Relaxed structures: P-4m2 InGaAs2(100) [zincblende (110)] on I-42d AgInS2(101)

3 cells of InGaAs2(100) on 2 of AgInS2(101), with [001] along [010]; the film is strained by +2.3% and −0.9% in the plane and +0.0% along its normal. The learned potential PET-MAD placed the film on the substrate, for up to three pairs of terminations. DFT then relaxed up to 6 Å on each side of the interface, with the rest of the substrate held and the rest of the film rigid, and the same atoms of each slab alone.

The interface (20 Ag, 36 As, 18 Ga, 38 In and 40 S atoms), relaxed in r2SCAN+rVV10:
152
Lattice="5.8769 0 0 0 12.673 0 0 0 64" pbc="T T F"
S 1.857 1.02 7.116
S 4.795 7.356 7.116
Ag 3.044 5.902 7.73
Ag 0.106 12.238 7.73
Ag 0.291 2.361 8.469
Ag 3.229 8.698 8.469
S 1.327 4.72 8.847
S 4.266 11.057 8.847
In 2.853 0.431 9.255
In 5.792 6.768 9.255
S 4.291 2.314 10.058
S 1.353 8.65 10.058
In 2.939 4.29 10.703
In 0.001 10.626 10.703
S 4.428 6.169 11.267
S 1.49 12.505 11.267
Ag 0 1.772 11.984
Ag 2.938 8.108 11.984
S 1.529 3.696 12.635
S 4.468 10.033 12.635
Ag 0 5.621 13.286
Ag 2.938 11.958 13.286
S 4.408 1.238 13.99
S 1.469 7.574 13.99
In 2.938 3.134 14.588
In 0 9.471 14.588
S 4.348 5.059 15.238
S 1.409 11.396 15.238
In 0 0.647 15.889
In 2.938 6.984 15.889
S 1.469 2.544 16.487
S 4.408 8.881 16.487
Ag 0 4.497 17.191
Ag 2.938 10.833 17.191
S 4.468 0.085 17.842
S 1.529 6.422 17.842
Ag 2.938 2.01 18.492
Ag 0 8.347 18.492
S 4.408 3.963 19.197
S 1.469 10.299 19.197
In 2.938 5.86 19.794
In 0 12.196 19.794
S 1.409 1.448 20.445
S 4.348 7.785 20.445
In 0 3.373 21.096
In 2.938 9.709 21.096
S 1.469 5.27 21.694
S 4.408 11.606 21.694
Ag 2.938 0.886 22.398
Ag 0 7.222 22.398
S 4.468 2.811 23.049
S 1.529 9.147 23.049
Ag 2.938 4.735 23.699
Ag 0 11.072 23.699
S 1.469 0.352 24.403
S 4.408 6.688 24.403
In 0 2.248 25.001
In 2.938 8.585 25.001
S 1.409 4.173 25.652
S 4.348 10.51 25.652
In 0 6.098 26.303
In 2.938 12.435 26.303
S 4.397 1.679 26.871
S 1.575 7.887 26.966
Ag 3.029 3.693 27.549
Ag 0.116 9.856 27.477
S 1.472 11.869 28.192
S 4.48 5.632 28.328
Ag 0.225 1.339 28.752
Ag 2.794 7.392 29.231
S 4.383 9.399 29.418
S 1.602 3.226 29.615
In 3.055 11.441 30.042
In 5.825 4.894 30.258
S 4.39 0.712 30.538
S 1.265 6.817 31.207
In 5.695 8.938 31.404
In 2.737 2.177 31.651
S 1.854 10.331 31.893
S 4.16 4.421 32.124
As 5.019 0.146 33.828
In 1.038 1.923 33.816
In 0.947 6.545 33.841
As 5.509 4.242 33.964
As 5.328 8.674 33.999
In 0.857 10.923 34.167
As 2.637 6.459 35.837
As 2.592 2.258 35.939
Ga 3.947 4.333 35.94
Ga 4.071 0.226 36.03
Ga 3.854 8.629 35.968
As 2.663 10.794 36.012
In 1.02 2.294 38.012
As 5.314 4.391 38.004
In 1.025 6.489 37.962
As 5.303 8.591 37.991
In 0.997 10.706 38.022
As 5.362 0.174 38.097
Ga 3.949 0.165 40.078
As 2.61 2.278 40.078
Ga 3.949 4.389 40.078
As 2.61 6.502 40.078
Ga 3.949 8.613 40.078
As 2.61 10.726 40.078
As 5.32 0.146 42.142
In 1.005 2.258 42.142
As 5.32 4.371 42.142
In 1.005 6.482 42.142
As 5.32 8.595 42.142
In 1.005 10.706 42.142
Ga 3.949 0.165 44.206
As 2.61 2.278 44.206
Ga 3.949 4.389 44.206
As 2.61 6.502 44.206
Ga 3.949 8.613 44.206
As 2.61 10.726 44.206
As 5.32 0.146 46.27
In 1.005 2.258 46.27
As 5.32 4.371 46.27
In 1.005 6.482 46.27
As 5.32 8.595 46.27
In 1.005 10.706 46.27
Ga 3.949 0.165 48.333
As 2.61 2.278 48.333
Ga 3.949 4.389 48.333
As 2.61 6.502 48.333
Ga 3.949 8.613 48.333
As 2.61 10.726 48.333
As 5.32 0.146 50.397
In 1.005 2.258 50.398
As 5.32 4.371 50.397
In 1.005 6.482 50.398
As 5.32 8.595 50.397
In 1.005 10.706 50.398
Ga 3.931 0.152 52.431
Ga 3.931 4.377 52.431
Ga 3.931 8.601 52.431
As 2.58 2.264 52.494
As 2.58 6.489 52.494
As 2.58 10.713 52.494
As 5.335 0.148 54.474
As 5.335 4.373 54.474
As 5.335 8.597 54.474
In 1.032 2.261 54.659
In 1.032 6.485 54.659
In 1.032 10.709 54.659
Ga 3.554 0.148 56.137
Ga 3.554 4.372 56.137
Ga 3.554 8.596 56.137
As 2.475 2.258 56.893
As 2.475 6.482 56.893
As 2.475 10.707 56.893

The strained slab of P-4m2 InGaAs2(100) [zincblende (110)] alone (36 As, 18 Ga and 18 In atoms), relaxed in r2SCAN+rVV10:
72
Lattice="5.8769 0 0 0 12.673 0 0 0 38.4" pbc="T T F"
As 5.085 0.16 7.604
As 5.085 4.384 7.604
As 5.085 8.609 7.604
In 0.581 2.274 8.227
In 0.581 6.498 8.226
In 0.582 10.722 8.226
Ga 3.955 0.164 9.8
As 2.611 2.276 9.839
Ga 3.955 4.388 9.8
As 2.611 6.5 9.839
Ga 3.955 8.613 9.8
As 2.611 10.725 9.839
As 5.293 0.166 11.911
In 0.992 2.278 11.933
As 5.293 4.39 11.911
In 0.992 6.502 11.933
As 5.293 8.615 11.911
In 0.992 10.726 11.933
Ga 3.945 0.167 13.981
As 2.607 2.28 13.981
Ga 3.945 4.391 13.981
As 2.607 6.504 13.981
Ga 3.945 8.615 13.981
As 2.607 10.729 13.981
As 5.316 0.149 16.045
In 1.002 2.26 16.045
As 5.316 4.373 16.045
In 1.002 6.484 16.045
As 5.316 8.597 16.045
In 1.002 10.708 16.045
Ga 3.945 0.167 18.109
As 2.607 2.28 18.108
Ga 3.945 4.391 18.109
As 2.607 6.504 18.108
Ga 3.945 8.615 18.109
As 2.607 10.729 18.108
As 5.316 0.149 20.172
In 1.002 2.26 20.173
As 5.316 4.373 20.172
In 1.002 6.484 20.173
As 5.316 8.597 20.172
In 1.002 10.708 20.173
Ga 3.945 0.167 22.236
As 2.607 2.28 22.236
Ga 3.945 4.391 22.236
As 2.607 6.504 22.236
Ga 3.945 8.615 22.236
As 2.607 10.729 22.236
As 5.316 0.149 24.3
In 1.002 2.26 24.3
As 5.316 4.373 24.3
In 1.002 6.484 24.3
As 5.316 8.597 24.3
In 1.002 10.708 24.3
Ga 3.928 0.154 26.334
Ga 3.928 4.379 26.334
Ga 3.928 8.603 26.334
As 2.576 2.267 26.397
As 2.576 6.491 26.397
As 2.576 10.715 26.397
As 5.332 0.15 28.377
As 5.332 4.375 28.377
As 5.332 8.599 28.377
In 1.029 2.263 28.561
In 1.029 6.487 28.561
In 1.029 10.712 28.561
Ga 3.551 0.15 30.04
Ga 3.551 4.374 30.04
Ga 3.551 8.599 30.04
As 2.472 2.26 30.796
As 2.472 6.484 30.796
As 2.472 10.709 30.796

The interface (20 Ag, 36 As, 18 Ga, 38 In and 40 S atoms), relaxed in r2SCAN+rVV10:
152
Lattice="5.8769 0 0 0 12.673 0 0 0 64" pbc="T T F"
S 1.857 1.02 7.249
S 4.795 7.356 7.249
Ag 3.044 5.902 7.864
Ag 0.106 12.238 7.864
Ag 0.291 2.361 8.602
Ag 3.229 8.698 8.602
S 1.327 4.72 8.981
S 4.266 11.057 8.981
In 2.853 0.431 9.389
In 5.792 6.768 9.389
S 4.291 2.314 10.191
S 1.353 8.65 10.191
In 2.939 4.29 10.837
In 0.001 10.626 10.837
S 4.428 6.169 11.401
S 1.49 12.505 11.401
Ag 0 1.772 12.118
Ag 2.938 8.108 12.118
S 1.529 3.696 12.769
S 4.468 10.033 12.769
Ag 0 5.621 13.419
Ag 2.938 11.958 13.419
S 4.408 1.238 14.124
S 1.469 7.574 14.124
In 2.938 3.134 14.721
In 0 9.471 14.721
S 4.348 5.059 15.372
S 1.409 11.396 15.372
In 0 0.647 16.023
In 2.938 6.984 16.023
S 1.469 2.544 16.62
S 4.408 8.881 16.62
Ag 0 4.497 17.325
Ag 2.938 10.833 17.325
S 4.468 0.085 17.975
S 1.529 6.422 17.975
Ag 2.938 2.01 18.626
Ag 0 8.347 18.626
S 4.408 3.963 19.33
S 1.469 10.299 19.33
In 2.938 5.86 19.928
In 0 12.196 19.928
S 1.409 1.448 20.579
S 4.348 7.785 20.579
In 0 3.373 21.23
In 2.938 9.709 21.23
S 1.469 5.27 21.827
S 4.408 11.606 21.827
Ag 2.938 0.886 22.531
Ag 0 7.222 22.531
S 4.468 2.811 23.182
S 1.529 9.147 23.182
Ag 2.938 4.735 23.833
Ag 0 11.072 23.833
S 1.469 0.352 24.537
S 4.408 6.688 24.537
In 0 2.248 25.135
In 2.938 8.585 25.135
S 1.409 4.173 25.785
S 4.348 10.51 25.785
In 0 6.098 26.436
In 2.938 12.435 26.436
S 1.46 8.015 27.002
S 4.536 1.527 27.114
Ag 3.066 3.489 27.562
Ag 0.077 10.011 27.712
S 4.428 5.473 28.337
S 1.509 12.001 28.43
Ag 3.2 7.601 28.855
Ag 5.744 1.095 29.42
S 1.462 3.105 29.539
S 4.493 9.536 29.747
In 0.12 5.126 30.238
In 2.878 11.244 30.32
S 1.293 7.196 30.532
S 4.238 0.41 31.41
In 2.87 2.579 31.434
In 5.579 8.559 31.845
S 4.898 3.939 32.126
S 1.202 10.771 32.137
As 2.336 6.406 33.633
Ga 3.714 0.2 33.887
Ga 3.928 8.268 33.89
As 2.645 10.576 33.888
As 2.453 2.323 33.973
Ga 3.757 4.495 34.149
As 5.208 0.068 35.867
In 1.051 6.503 35.879
In 0.911 10.638 35.914
In 0.763 2.248 35.965
As 5.229 8.535 35.978
As 5.27 4.444 36.052
Ga 3.843 0.114 37.983
As 2.501 2.225 37.957
Ga 3.839 4.358 38.032
As 2.531 6.47 38.028
Ga 3.869 8.561 38.02
As 2.52 10.674 37.985
As 5.229 0.116 40.063
In 0.914 2.227 40.063
As 5.229 4.34 40.063
In 0.914 6.452 40.063
As 5.229 8.565 40.063
In 0.914 10.676 40.063
Ga 3.858 0.134 42.127
As 2.519 2.247 42.127
Ga 3.858 4.358 42.127
As 2.519 6.472 42.127
Ga 3.858 8.583 42.127
As 2.519 10.696 42.127
As 5.229 0.116 44.191
In 0.914 2.227 44.191
As 5.229 4.34 44.191
In 0.914 6.452 44.191
As 5.229 8.565 44.191
In 0.914 10.676 44.191
Ga 3.858 0.134 46.254
As 2.519 2.247 46.254
Ga 3.858 4.358 46.254
As 2.519 6.472 46.254
Ga 3.858 8.583 46.254
As 2.519 10.696 46.254
As 5.229 0.116 48.318
In 0.914 2.227 48.319
As 5.229 4.34 48.318
In 0.914 6.452 48.319
As 5.229 8.565 48.318
In 0.914 10.676 48.319
Ga 3.858 0.134 50.382
As 2.519 2.247 50.382
Ga 3.858 4.358 50.382
As 2.519 6.472 50.382
Ga 3.858 8.583 50.382
As 2.519 10.696 50.382
In 0.91 2.245 52.431
In 0.91 6.469 52.431
In 0.91 10.693 52.431
As 5.208 0.133 52.45
As 5.208 4.358 52.45
As 5.208 8.582 52.45
As 2.525 2.243 54.528
As 2.525 6.467 54.528
As 2.525 10.691 54.528
Ga 3.87 0.13 54.564
Ga 3.87 4.355 54.564
Ga 3.87 8.579 54.564
In 0.495 2.241 56.14
In 0.495 6.465 56.14
In 0.495 10.689 56.14
As 5 0.127 56.757
As 5 4.351 56.757
As 5 8.576 56.757

The strained slab of P-4m2 InGaAs2(100) [zincblende (110)] alone (36 As, 18 Ga and 18 In atoms), relaxed in r2SCAN+rVV10:
72
Lattice="5.8769 0 0 0 12.673 0 0 0 38.4" pbc="T T F"
As 2.38 2.233 7.609
As 2.381 6.457 7.61
As 2.38 10.682 7.609
Ga 3.446 0.121 8.381
Ga 3.447 4.344 8.381
Ga 3.447 8.57 8.381
In 0.935 2.233 9.842
In 0.935 6.458 9.842
In 0.935 10.682 9.842
As 5.243 0.121 10.03
As 5.244 4.346 10.03
As 5.244 8.57 10.03
As 2.488 2.235 11.998
As 2.488 6.459 11.998
As 2.488 10.683 11.998
Ga 3.835 0.123 12.072
Ga 3.836 4.347 12.072
Ga 3.836 8.572 12.072
As 5.224 0.118 14.101
In 0.909 2.229 14.101
As 5.224 4.343 14.101
In 0.909 6.454 14.101
As 5.224 8.567 14.101
In 0.909 10.678 14.101
Ga 3.853 0.136 16.165
As 2.514 2.25 16.165
Ga 3.853 4.361 16.165
As 2.514 6.474 16.165
Ga 3.853 8.585 16.165
As 2.514 10.698 16.165
As 5.224 0.118 18.229
In 0.909 2.229 18.229
As 5.224 4.343 18.229
In 0.909 6.454 18.229
As 5.224 8.567 18.229
In 0.909 10.678 18.229
Ga 3.853 0.136 20.293
As 2.514 2.25 20.293
Ga 3.853 4.361 20.293
As 2.514 6.474 20.293
Ga 3.853 8.585 20.293
As 2.514 10.698 20.293
As 5.224 0.118 22.356
In 0.909 2.229 22.357
As 5.224 4.343 22.356
In 0.909 6.454 22.357
As 5.224 8.567 22.356
In 0.909 10.678 22.357
Ga 3.853 0.136 24.42
As 2.514 2.25 24.42
Ga 3.853 4.361 24.42
As 2.514 6.474 24.42
Ga 3.853 8.585 24.42
As 2.514 10.698 24.42
As 5.203 0.136 26.488
In 0.905 2.247 26.47
As 5.203 4.36 26.488
In 0.905 6.471 26.47
As 5.203 8.584 26.488
In 0.905 10.696 26.47
Ga 3.865 0.133 28.602
As 2.52 2.245 28.566
Ga 3.865 4.357 28.602
As 2.52 6.469 28.566
Ga 3.865 8.582 28.602
As 2.52 10.694 28.566
In 0.49 2.243 30.178
In 0.49 6.467 30.178
In 0.49 10.692 30.178
As 4.995 0.129 30.795
As 4.995 4.354 30.795
As 4.995 8.578 30.795

The interface (20 Ag, 36 As, 18 Ga, 38 In and 40 S atoms), relaxed in r2SCAN+rVV10:
152
Lattice="5.8769 0 0 0 12.673 0 0 0 64" pbc="T T F"
S 1.343 4.84 7.121
S 4.282 11.176 7.121
S 4.412 2.443 8.026
S 1.473 8.779 8.026
In 3.315 0.31 8.323
In 0.377 6.646 8.323
In 2.949 4.234 8.839
In 0.01 10.57 8.839
S 4.25 6.24 9.633
S 1.311 12.576 9.633
Ag 5.675 1.953 10.143
Ag 2.737 8.29 10.143
S 1.563 3.679 10.854
S 4.501 10.016 10.854
Ag 0.02 5.591 11.473
Ag 2.958 11.927 11.473
S 4.408 1.238 12.225
S 1.469 7.574 12.225
In 2.938 3.134 12.823
In 0 9.471 12.823
S 4.348 5.059 13.474
S 1.409 11.396 13.474
In 0 0.647 14.125
In 2.938 6.984 14.125
S 1.469 2.544 14.722
S 4.408 8.881 14.722
Ag 0 4.497 15.426
Ag 2.938 10.833 15.426
S 4.468 0.085 16.077
S 1.529 6.422 16.077
Ag 2.938 2.01 16.728
Ag 0 8.347 16.728
S 4.408 3.963 17.432
S 1.469 10.299 17.432
In 2.938 5.86 18.03
In 0 12.196 18.03
S 1.409 1.448 18.68
S 4.348 7.785 18.68
In 0 3.373 19.331
In 2.938 9.709 19.331
S 1.469 5.27 19.929
S 4.408 11.606 19.929
Ag 2.938 0.886 20.633
Ag 0 7.222 20.633
S 4.468 2.811 21.284
S 1.529 9.147 21.284
Ag 2.938 4.735 21.935
Ag 0 11.072 21.935
S 1.469 0.352 22.639
S 4.408 6.688 22.639
In 0 2.248 23.236
In 2.938 8.585 23.236
S 1.409 4.173 23.887
S 4.348 10.51 23.887
In 0 6.098 24.538
In 2.938 12.435 24.538
S 4.408 1.658 25.136
S 1.469 7.995 25.136
Ag 2.938 3.611 25.84
Ag 0 9.948 25.84
S 4.468 5.536 26.491
S 1.529 11.872 26.491
Ag 5.776 1.057 27.219
Ag 2.823 7.376 27.207
S 1.4 3.018 27.801
S 4.495 9.278 27.849
In 3.049 11.228 28.308
In 5.865 4.94 28.436
S 4.136 0.615 29.117
S 1.539 6.676 29.257
In 0.229 8.704 29.668
In 2.627 2.486 29.887
S 4.168 4.459 30.215
S 1.752 10.565 30.271
Ag 0.065 12.293 30.453
S 0.84 1.796 31.494
Ag 3.525 6.357 31.648
Ag 3.878 10.473 31.866
S 5.273 8.48 31.954
Ag 4.798 3.156 32.336
In 1.027 9.286 33.814
As 2.63 11.406 33.828
In 1.362 0.983 33.891
As 2.628 7.207 33.858
As 2.936 3.035 34.024
In 1.356 5.054 34.332
As 5.393 0.838 35.821
Ga 3.984 7.228 35.915
As 5.318 9.321 35.895
Ga 3.95 11.409 35.893
As 5.306 5.085 36.018
Ga 4.08 2.932 36.125
In 1.061 0.815 37.962
In 1.131 5.116 38.036
As 2.67 7.227 38.014
In 1.07 9.323 37.968
As 2.671 11.42 38.012
As 2.622 2.943 38.078
As 5.371 0.856 40.072
Ga 4.032 2.969 40.072
As 5.371 5.08 40.072
Ga 4.032 7.193 40.072
As 5.371 9.305 40.072
Ga 4.032 11.418 40.072
In 1.099 0.876 42.137
As 2.661 2.987 42.136
In 1.099 5.1 42.137
As 2.661 7.211 42.136
In 1.099 9.325 42.137
As 2.661 11.436 42.136
As 5.371 0.856 44.2
Ga 4.032 2.969 44.2
As 5.371 5.08 44.2
Ga 4.032 7.193 44.2
As 5.371 9.305 44.2
Ga 4.032 11.418 44.2
In 1.099 0.876 46.264
As 2.661 2.987 46.264
In 1.099 5.1 46.264
As 2.661 7.211 46.264
In 1.099 9.325 46.264
As 2.661 11.436 46.264
As 5.371 0.856 48.328
Ga 4.032 2.969 48.328
As 5.371 5.08 48.328
Ga 4.032 7.193 48.328
As 5.371 9.305 48.328
Ga 4.032 11.418 48.328
In 1.099 0.876 50.392
As 2.661 2.987 50.392
In 1.099 5.1 50.392
As 2.661 7.211 50.392
In 1.099 9.325 50.392
As 2.661 11.436 50.392
Ga 4.05 2.981 52.426
Ga 4.05 7.206 52.426
Ga 4.05 11.43 52.426
As 5.402 0.869 52.489
As 5.402 5.094 52.489
As 5.402 9.318 52.489
As 2.646 2.985 54.469
As 2.646 7.21 54.469
As 2.646 11.434 54.469
In 1.072 0.873 54.653
In 1.072 5.097 54.653
In 1.072 9.322 54.653
Ga 4.427 2.986 56.131
Ga 4.427 7.21 56.131
Ga 4.427 11.435 56.131
As 5.506 0.876 56.887
As 5.506 5.1 56.887
As 5.506 9.324 56.887
